Relaxed surfaces of Hf6RuSb2 (P-62m)

Miller indices refer to the conventional cell with roughly a = 7.8 Å, c = 3.6 Å. A slab's termination, or an adsorbate's site, needn't be the most stable one. Unless it was free, the lattice is the bulk crystal's, which may come from another functional.

A (10-10) slab (12 Hf, 2 Ru and 4 Sb atoms), relaxed in RPBE:
18
Lattice="3.6228 0 0 0 7.8953 0 0 0 27.2771" pbc="T T F"
Sb 1.811 3.929 7.921
Hf 0 6.28 7.905
Hf 1.811 1.075 8.561
Ru 0 7.892 10.048
Hf 0 3.207 10.282
Hf 1.811 5.884 10.313
Hf 1.811 0.981 11.869
Sb 1.811 3.928 12.561
Hf 0 6.292 12.968
Hf 0 2.345 14.309
Sb 1.811 7.875 14.716
Hf 1.811 4.929 15.408
Hf 1.811 1.936 16.964
Hf 0 7.154 16.995
Ru 0 3.944 17.229
Hf 1.811 5.023 18.716
Hf 0 2.332 19.373
Sb 1.811 7.877 19.356

A (10-10) slab with H added as an adsorbate (1 H, 24 Hf, 4 Ru and 8 Sb atoms), relaxed in RPBE with the first 24 atoms held:
37
Lattice="7.2456 0 0 0 7.8953 0 0 0 27.2771" pbc="T T F"
Sb 1.811 3.929 6.671
Sb 5.434 3.929 6.671
Hf 0 6.28 6.655
Hf 3.623 6.28 6.655
Hf 1.811 1.075 7.311
Hf 5.434 1.075 7.311
Ru 0 7.892 8.798
Ru 3.623 7.892 8.798
Hf 0 3.207 9.032
Hf 3.623 3.207 9.032
Hf 1.811 5.884 9.063
Hf 5.434 5.884 9.063
Hf 1.811 0.981 10.619
Hf 5.434 0.981 10.619
Sb 1.811 3.928 11.311
Sb 5.434 3.928 11.311
Hf 0 6.292 11.718
Hf 3.623 6.292 11.718
Hf 0 2.345 13.059
Hf 3.623 2.345 13.059
Sb 1.811 7.875 13.466
Sb 5.434 7.875 13.466
Hf 1.811 4.929 14.158
Hf 5.434 4.929 14.158
Hf 1.812 1.9 15.711
Hf 5.435 1.998 15.712
Hf 3.624 7.15 15.74
Hf 7.245 7.15 15.74
Ru 0.098 3.946 15.995
Ru 3.526 3.946 15.995
Hf 5.434 5.003 17.402
Hf 1.812 5.016 17.599
Sb 5.433 0.027 18.072
Sb 1.811 7.863 18.112
Hf 0.067 2.358 18.155
Hf 3.555 2.358 18.153
H 1.81 3.361 19.016

A (10-10) slab with H added as an adsorbate (1 H, 24 Hf, 4 Ru and 8 Sb atoms), relaxed in RPBE with the first 24 atoms held:
37
Lattice="7.2456 0 0 0 7.8953 0 0 0 27.2771" pbc="T T F"
Sb 1.811 3.929 6.671
Sb 5.434 3.929 6.671
Hf 0 6.28 6.655
Hf 3.623 6.28 6.655
Hf 1.811 1.075 7.311
Hf 5.434 1.075 7.311
Ru 0 7.892 8.798
Ru 3.623 7.892 8.798
Hf 0 3.207 9.032
Hf 3.623 3.207 9.032
Hf 1.811 5.884 9.063
Hf 5.434 5.884 9.063
Hf 1.811 0.981 10.619
Hf 5.434 0.981 10.619
Sb 1.811 3.928 11.311
Sb 5.434 3.928 11.311
Hf 0 6.292 11.718
Hf 3.623 6.292 11.718
Hf 0 2.345 13.059
Hf 3.623 2.345 13.059
Sb 1.811 7.875 13.466
Sb 5.434 7.875 13.466
Hf 1.811 4.929 14.158
Hf 5.434 4.929 14.158
Ru 0 3.964 15.747
Hf 0 7.089 15.746
Hf 1.753 1.928 15.758
Hf 5.493 1.928 15.758
Hf 3.623 7.104 15.794
Ru 3.623 3.914 16.01
Hf 1.678 4.831 17.559
Hf 5.568 4.831 17.559
Hf 3.623 2.268 18.134
Sb 1.797 7.799 18.123
Sb 5.448 7.799 18.123
Hf 0 2.262 18.283
H 0 4.247 18.899

A (10-10) slab (24 Hf, 4 Ru and 8 Sb atoms), relaxed in RPBE with the first 24 atoms held:
36
Lattice="7.2456 0 0 0 7.8953 0 0 0 27.2771" pbc="T T F"
Sb 1.811 3.929 6.671
Sb 5.434 3.929 6.671
Hf 0 6.28 6.655
Hf 3.623 6.28 6.655
Hf 1.811 1.075 7.311
Hf 5.434 1.075 7.311
Ru 0 7.892 8.798
Ru 3.623 7.892 8.798
Hf 0 3.207 9.032
Hf 3.623 3.207 9.032
Hf 1.811 5.884 9.063
Hf 5.434 5.884 9.063
Hf 1.811 0.981 10.619
Hf 5.434 0.981 10.619
Sb 1.811 3.928 11.311
Sb 5.434 3.928 11.311
Hf 0 6.292 11.718
Hf 3.623 6.292 11.718
Hf 0 2.345 13.059
Hf 3.623 2.345 13.059
Sb 1.811 7.875 13.466
Sb 5.434 7.875 13.466
Hf 1.811 4.929 14.158
Hf 5.434 4.929 14.158
Hf 1.811 1.92 15.717
Hf 5.434 1.957 15.715
Hf 0.002 7.155 15.745
Hf 3.621 7.154 15.745
Ru 0.052 3.944 15.982
Ru 3.57 3.944 15.983
Hf 5.434 5.003 17.43
Hf 1.811 5.045 17.513
Hf 3.624 2.335 18.125
Hf 7.245 2.335 18.123
Sb 1.812 7.888 18.122
Sb 5.434 7.868 18.092
